Relaxed structures: YSiO

In YSiO, one Si atom in 14 was replaced by As or Sb. All runs used one cell of 42 atoms, in which the atoms and the lattice relaxed.

As substituting for Si in YSiO (R-3m), 1 in 14, relaxed in r2SCAN:
{"group": "R3", "cell": {"a": 9.989, "c": 25.125}, "sites": [["As", "3a", 0, 0, 0.7894], ["O", "3a", 0, 0, 0.011], ["O", "3a", 0, 0, 0.2748], ["O", "9b", 0.0461, 0.2378, 0.9416], ["O", "9b", 0.0462, 0.2348, 0.6779], ["O", "9b", 0.1409, 0.7136, 0.2748], ["O", "9b", 0.144, 0.7157, 0.0109], ["Si", "3a", 0, 0, 0.496], ["Si", "9b", 0.0474, 0.238, 0.4562], ["Si", "9b", 0.049, 0.239, 0.1625], ["Si", "9b", 0.1381, 0.7151, 0.4965], ["Si", "9b", 0.1442, 0.7153, 0.7894], ["Y", "3a", 0, 0, 0.3669], ["Y", "3a", 0, 0, 0.9199], ["Y", "9b", 0.0459, 0.2379, 0.0336], ["Y", "9b", 0.0462, 0.2367, 0.5857], ["Y", "9b", 0.1394, 0.7143, 0.3661], ["Y", "9b", 0.1445, 0.7157, 0.9188]]}

As substituting for Si in YSiO (R-3m), 1 in 14, relaxed in PBEsol:
{"group": "R3", "cell": {"a": 9.92, "c": 24.878}, "sites": [["As", "3a", 0, 0, 0.2111], ["O", "3a", 0, 0, 0.7253], ["O", "3a", 0, 0, 0.9889], ["O", "9b", 0.0469, 0.8076, 0.392], ["O", "9b", 0.0489, 0.8106, 0.6556], ["O", "9b", 0.1417, 0.4289, 0.7252], ["O", "9b", 0.1446, 0.4317, 0.9886], ["Si", "3a", 0, 0, 0.5034], ["Si", "9b", 0.0484, 0.8047, 0.1695], ["Si", "9b", 0.0487, 0.8111, 0.8779], ["Si", "9b", 0.1427, 0.4288, 0.2111], ["Si", "9b", 0.1434, 0.4276, 0.5035], ["Y", "3a", 0, 0, 0.0803], ["Y", "3a", 0, 0, 0.633], ["Y", "9b", 0.0476, 0.8062, 0.3004], ["Y", "9b", 0.0491, 0.8112, 0.7479], ["Y", "9b", 0.1414, 0.4288, 0.633], ["Y", "9b", 0.1428, 0.4299, 0.0811]]}

Sb substituting for Si in YSiO (R-3m), 1 in 14, relaxed in r2SCAN:
{"group": "R3", "cell": {"a": 10.023, "c": 25.244}, "sites": [["O", "3a", 0, 0, 0.7251], ["O", "3a", 0, 0, 0.9892], ["O", "9b", 0.048, 0.8081, 0.3915], ["O", "9b", 0.0504, 0.8121, 0.6562], ["O", "9b", 0.1422, 0.4295, 0.7253], ["O", "9b", 0.1445, 0.4307, 0.9891], ["Sb", "3a", 0, 0, 0.2105], ["Si", "3a", 0, 0, 0.504], ["Si", "9b", 0.0451, 0.8102, 0.8774], ["Si", "9b", 0.0517, 0.7943, 0.1686], ["Si", "9b", 0.1418, 0.4291, 0.5042], ["Si", "9b", 0.1424, 0.431, 0.2107], ["Y", "3a", 0, 0, 0.0794], ["Y", "3a", 0, 0, 0.6333], ["Y", "9b", 0.0486, 0.8048, 0.3015], ["Y", "9b", 0.049, 0.8117, 0.7477], ["Y", "9b", 0.1409, 0.4289, 0.6333], ["Y", "9b", 0.1432, 0.4301, 0.0806]]}

Sb substituting for Si in YSiO (R-3m), 1 in 14, relaxed in PBEsol:
{"group": "R3", "cell": {"a": 9.955, "c": 24.985}, "sites": [["O", "3a", 0, 0, 0.4394], ["O", "3a", 0, 0, 0.7034], ["O", "9b", 0.046, 0.2373, 0.3697], ["O", "9b", 0.0471, 0.2359, 0.1064], ["O", "9b", 0.1413, 0.7145, 0.7036], ["O", "9b", 0.1455, 0.7171, 0.4392], ["Sb", "3a", 0, 0, 0.2178], ["Si", "3a", 0, 0, 0.9251], ["Si", "9b", 0.0443, 0.2355, 0.8839], ["Si", "9b", 0.0462, 0.2375, 0.5917], ["Si", "9b", 0.1271, 0.7186, 0.9272], ["Si", "9b", 0.1439, 0.7119, 0.2171], ["Y", "3a", 0, 0, 0.3488], ["Y", "3a", 0, 0, 0.7954], ["Y", "9b", 0.0453, 0.2376, 0.462], ["Y", "9b", 0.0462, 0.2364, 0.0145], ["Y", "9b", 0.138, 0.7153, 0.7939], ["Y", "9b", 0.1451, 0.7156, 0.3475]]}
